Relaxed structures: R3c Ag3AsS3(11-20) on P-421m BaS3(101)

2 cells of Ag3AsS3(11-20) on 2 of BaS3(101), with [1-10-1] along [010]; the film is strained by +2.9% and −1.8% in the plane and −0.4% along its normal. The learned potential PET-MAD placed the film on the substrate, for up to three pairs of terminations. DFT then relaxed up to 6 Å on each side of the interface, with the rest of the substrate held and the rest of the film rigid, and the same atoms of each slab alone.

The interface (60 Ag, 20 As, 24 Ba and 132 S atoms), relaxed in r2SCAN+rVV10:
236
Lattice="6.8689 0 0 0 16.0647 0 0 0 61.44" pbc="T T F"
S 4.629 2.552 6.835
S 4.629 10.585 6.835
Ba 3.442 7.825 7.669
Ba 3.442 15.857 7.669
S 2.286 4.747 8.102
S 0.056 7.42 8.135
S 2.286 12.78 8.102
S 0.056 15.452 8.135
S 5.658 5.816 8.413
S 5.658 13.848 8.413
S 3.501 3.094 8.481
S 3.501 11.126 8.481
Ba 6.809 2.901 9.162
Ba 6.809 10.933 9.162
S 1.192 7.954 9.795
S 1.192 15.986 9.795
S 4.672 0.553 10.488
S 4.672 8.586 10.488
Ba 3.422 5.653 11.014
Ba 3.422 13.685 11.014
S 2.189 2.691 11.722
S 6.86 5.264 11.748
S 2.189 10.723 11.722
S 6.86 13.296 11.748
S 3.411 1.046 12.063
S 5.638 3.614 12.072
S 3.411 9.079 12.063
S 5.638 11.647 12.072
Ba 0 0.601 12.792
Ba 0 8.634 12.792
S 1.231 5.72 13.348
S 1.231 13.752 13.348
S 4.665 6.453 14.016
S 4.665 14.485 14.016
Ba 3.434 3.538 14.572
Ba 3.434 11.571 14.572
S 2.204 0.525 15.292
S 0 3.091 15.311
S 2.204 8.558 15.292
S 0 11.123 15.311
S 5.638 1.456 15.633
S 3.434 6.923 15.614
S 5.638 9.488 15.633
S 3.434 14.955 15.614
Ba 0 6.475 16.353
Ba 0 14.508 16.353
S 1.231 3.561 16.909
S 1.231 11.593 16.909
S 4.665 4.294 17.576
S 4.665 12.326 17.576
Ba 3.434 1.38 18.133
Ba 3.434 9.412 18.133
S 0 0.932 18.872
S 2.204 6.399 18.852
S 0 8.964 18.872
S 2.204 14.431 18.852
S 3.434 4.765 19.175
S 5.638 7.33 19.194
S 3.434 12.797 19.175
S 5.638 15.362 19.194
Ba 0 4.317 19.913
Ba 0 12.349 19.913
S 1.231 1.403 20.47
S 1.231 9.435 20.47
S 4.665 2.136 21.137
S 4.665 10.168 21.137
Ba 3.434 7.254 21.694
Ba 3.434 15.286 21.694
S 2.188 4.236 22.401
S 0.029 6.838 22.424
S 2.177 12.251 22.431
S 6.843 14.828 22.393
S 3.426 2.601 22.731
S 3.419 10.609 22.741
S 5.582 13.197 22.676
S 5.683 5.177 22.751
Ba 0.022 2.139 23.522
Ba 6.809 10.19 23.504
S 1.274 7.324 24.009
S 1.174 15.283 24.032
S 4.699 16.027 24.696
S 4.636 7.975 24.825
Ba 3.533 4.989 25.127
Ba 3.308 13.089 25.266
S 6.555 12.732 25.824
S 2.132 10.178 25.927
S 0.335 4.794 25.991
S 2.18 1.905 26.114
S 3.41 0.235 26.281
S 3.414 8.634 26.399
S 5.841 3.307 26.461
S 5.507 11.072 26.546
Ba 0.112 7.996 27.053
Ba 6.513 0.26 27.314
S 0.913 13.491 27.31
S 1.641 5.277 27.562
Ag 2.924 3.269 28.266
Ag 4.48 12.043 28.545
S 4.361 1.565 29.3
S 5.757 5.959 29.377
S 0.702 9.951 29.465
S 2.979 13.808 29.453
Ag 0.69 12.547 29.642
Ag 3.544 5.436 30.103
Ag 2.258 0.946 30.26
Ag 5.481 9.115 30.337
S 0.076 0.176 30.781
S 3.348 8.138 30.837
As 5.715 2.091 31.037
S 1.599 4.253 30.988
As 0.268 6.205 31.113
S 5.39 12.302 31.13
As 2.179 10.051 31.163
As 4.146 14.247 31.307
Ag 0.515 12.88 32.482
Ag 3.754 4.325 32.626
S 4.222 1.522 32.695
S 0.716 9.462 32.829
S 5.919 5.619 32.937
Ag 5.118 10.728 32.982
S 2.712 13.754 33.009
Ag 1.359 15.896 33.015
Ag 1.204 3.022 33.062
Ag 4.523 7.712 33.077
Ag 1.603 7.581 34.094
Ag 5.155 15.748 34.147
Ag 5.014 2.769 34.626
Ag 1.58 10.802 34.626
S 2.596 5.45 34.676
S 6.03 13.483 34.676
S 0.688 1.47 34.825
S 4.123 9.503 34.825
Ag 0.339 4.928 35.42
Ag 3.773 12.96 35.42
S 3.511 0.161 36.343
S 0.077 8.194 36.343
As 2.168 2.015 36.474
As 3.884 6.03 36.471
As 5.603 10.048 36.474
As 0.449 14.063 36.471
S 5.228 4.178 36.601
S 1.794 12.211 36.601
Ag 5.491 0.909 37.524
Ag 2.057 8.942 37.524
S 2.405 5.485 38.121
S 5.839 13.517 38.121
S 0.881 1.433 38.267
Ag 6.733 6.79 38.321
S 4.315 9.466 38.267
Ag 3.298 14.823 38.321
Ag 6.745 3.587 38.867
Ag 3.311 11.62 38.867
Ag 3.316 3.59 39.415
Ag 6.75 11.622 39.415
S 4.313 1.434 40.011
Ag 3.297 6.785 39.961
S 0.879 9.467 40.011
Ag 6.731 14.818 39.961
S 5.84 5.487 40.16
S 2.406 13.519 40.16
Ag 2.056 0.912 40.755
Ag 5.49 8.944 40.755
S 1.794 4.178 41.678
S 5.228 12.21 41.678
As 5.601 2.014 41.806
As 0.451 6.031 41.809
As 2.167 10.047 41.806
As 3.885 14.064 41.809
S 0.077 0.162 41.936
S 3.511 8.195 41.936
Ag 3.774 4.925 42.859
Ag 0.339 12.958 42.859
S 4.122 1.469 43.456
S 0.687 9.501 43.456
S 6.032 5.45 43.603
S 2.598 13.482 43.603
Ag 1.581 2.774 43.656
Ag 5.016 10.807 43.656
Ag 5.028 7.604 44.202
Ag 1.593 15.636 44.202
Ag 1.598 7.606 44.75
Ag 5.033 15.639 44.75
Ag 5.014 2.769 45.296
S 2.596 5.45 45.347
Ag 1.58 10.802 45.296
S 6.03 13.483 45.347
S 0.688 1.47 45.496
S 4.123 9.503 45.496
Ag 0.339 4.928 46.09
Ag 3.773 12.96 46.09
S 3.511 0.161 47.013
S 0.077 8.194 47.013
As 2.168 2.015 47.144
As 3.884 6.03 47.141
As 5.603 10.048 47.144
As 0.449 14.063 47.141
S 5.228 4.178 47.271
S 1.794 12.211 47.271
Ag 5.491 0.909 48.194
Ag 2.057 8.942 48.194
S 2.405 5.485 48.791
S 5.839 13.517 48.791
S 0.881 1.433 48.938
S 4.315 9.466 48.938
Ag 6.733 6.79 48.991
Ag 3.298 14.823 48.991
Ag 6.745 3.587 49.537
Ag 3.311 11.62 49.537
Ag 3.518 3.605 50.063
Ag 0.083 11.637 50.063
Ag 3.062 6.983 50.57
Ag 6.497 15.015 50.57
S 5.749 5.514 50.776
S 2.314 13.546 50.776
S 4.319 1.408 50.878
S 0.885 9.441 50.878
Ag 1.945 0.892 51.317
Ag 5.379 8.924 51.317
S 1.629 4.066 52.149
S 5.064 12.098 52.149
As 0.321 5.937 52.503
As 3.756 13.969 52.503
S 0.044 0.059 52.716
S 3.478 8.091 52.716
As 5.512 1.898 52.807
As 2.077 9.931 52.807
Ag 3.759 5.035 52.902
Ag 0.325 13.068 52.902
Ag 2.558 2.662 53.823
Ag 5.993 10.694 53.823
Ag 5.715 7.926 54.033
Ag 2.28 15.958 54.033
S 5.823 5.383 54.183
S 2.389 13.415 54.183
S 4.313 1.234 54.609
S 0.878 9.266 54.609

The strained slab of R3c Ag3AsS3(11-20) alone (60 Ag, 20 As and 60 S atoms), relaxed in r2SCAN+rVV10:
140
Lattice="6.8689 0 0 0 16.0647 0 0 0 40.32" pbc="T T F"
S 6.013 5.261 7.372
S 2.578 13.293 7.373
S 4.08 1.366 7.8
S 0.647 9.399 7.799
Ag 3.976 3.92 7.955
Ag 0.54 11.952 7.956
Ag 4.266 6.705 8.136
Ag 0.831 14.737 8.138
Ag 2.019 1.021 9.096
Ag 5.455 9.054 9.094
S 1.74 4.066 9.233
As 0.359 5.924 9.153
S 5.174 12.097 9.232
As 3.792 13.955 9.154
As 5.474 1.914 9.457
As 2.042 9.948 9.456
S 6.746 0.033 9.839
S 3.314 8.066 9.837
Ag 3.631 4.913 10.661
Ag 0.196 12.944 10.661
S 6.021 5.419 11.078
S 2.586 13.451 11.079
S 4.037 1.517 11.196
S 0.604 9.549 11.196
Ag 1.365 2.955 11.389
Ag 4.806 10.984 11.388
Ag 5.217 7.616 11.896
Ag 1.783 15.649 11.895
Ag 1.436 7.539 12.402
Ag 4.868 15.57 12.402
Ag 5.016 2.773 12.983
S 2.598 5.455 13.034
Ag 1.582 10.806 12.983
S 6.032 13.487 13.034
S 0.69 1.474 13.183
S 4.125 9.507 13.183
Ag 0.341 4.932 13.778
Ag 3.775 12.964 13.778
S 3.513 0.166 14.701
S 0.079 8.198 14.701
As 2.17 2.019 14.832
As 3.886 6.035 14.828
As 5.605 10.052 14.832
As 0.451 14.067 14.828
S 5.23 4.183 14.958
S 1.796 12.215 14.958
Ag 5.493 0.913 15.882
Ag 2.059 8.946 15.882
S 2.407 5.489 16.478
S 5.841 13.521 16.478
S 0.883 1.438 16.625
S 4.317 9.47 16.625
Ag 6.735 6.795 16.679
Ag 3.3 14.827 16.679
Ag 6.747 3.591 17.224
Ag 3.313 11.624 17.224
Ag 3.318 3.594 17.772
Ag 6.752 11.627 17.772
Ag 3.299 6.789 18.318
Ag 6.734 14.822 18.318
S 4.315 1.438 18.369
S 0.881 9.471 18.369
S 5.842 5.491 18.518
S 2.408 13.523 18.518
Ag 2.058 0.916 19.113
Ag 5.492 8.948 19.113
S 1.796 4.182 20.036
S 5.23 12.214 20.036
As 5.603 2.018 20.163
As 0.453 6.036 20.167
As 2.169 10.051 20.163
As 3.887 14.068 20.167
S 0.079 0.166 20.293
S 3.513 8.199 20.293
Ag 3.776 4.929 21.217
Ag 0.341 12.962 21.217
S 4.124 1.473 21.813
S 0.689 9.505 21.813
Ag 1.583 2.778 22.014
S 6.034 5.454 21.96
Ag 5.017 10.811 22.014
S 2.6 13.486 21.96
Ag 5.03 7.608 22.559
Ag 1.595 15.64 22.559
Ag 1.6 7.61 23.108
Ag 5.035 15.643 23.108
Ag 5.016 2.773 23.654
S 2.598 5.455 23.704
Ag 1.582 10.806 23.654
S 6.032 13.487 23.704
S 0.69 1.474 23.853
S 4.125 9.507 23.853
Ag 0.341 4.932 24.448
Ag 3.775 12.964 24.448
S 3.513 0.166 25.371
S 0.079 8.198 25.371
As 2.17 2.019 25.502
As 3.886 6.035 25.498
As 5.605 10.052 25.502
As 0.451 14.067 25.498
S 5.23 4.183 25.628
S 1.796 12.215 25.628
Ag 5.493 0.913 26.552
Ag 2.059 8.946 26.552
S 2.407 5.489 27.148
S 5.841 13.521 27.148
S 0.883 1.438 27.295
Ag 6.735 6.795 27.349
S 4.317 9.47 27.295
Ag 3.3 14.827 27.349
Ag 6.747 3.591 27.894
Ag 3.313 11.624 27.894
Ag 3.52 3.609 28.42
Ag 0.085 11.641 28.42
Ag 3.064 6.987 28.928
Ag 6.498 15.019 28.928
S 5.751 5.518 29.134
S 2.316 13.55 29.134
S 4.321 1.412 29.236
S 0.887 9.445 29.236
Ag 1.947 0.896 29.675
Ag 5.381 8.928 29.675
S 1.631 4.07 30.507
S 5.066 12.102 30.507
As 0.323 5.941 30.861
As 3.757 13.973 30.861
S 0.046 0.063 31.074
S 3.48 8.095 31.074
As 5.514 1.903 31.164
As 2.079 9.935 31.164
Ag 3.761 5.039 31.259
Ag 0.327 13.072 31.259
Ag 2.56 2.666 32.181
Ag 5.995 10.699 32.181
Ag 5.716 7.93 32.39
Ag 2.282 15.963 32.39
S 5.825 5.387 32.54
S 2.391 13.419 32.54
S 4.315 1.238 32.966
S 0.88 9.27 32.966
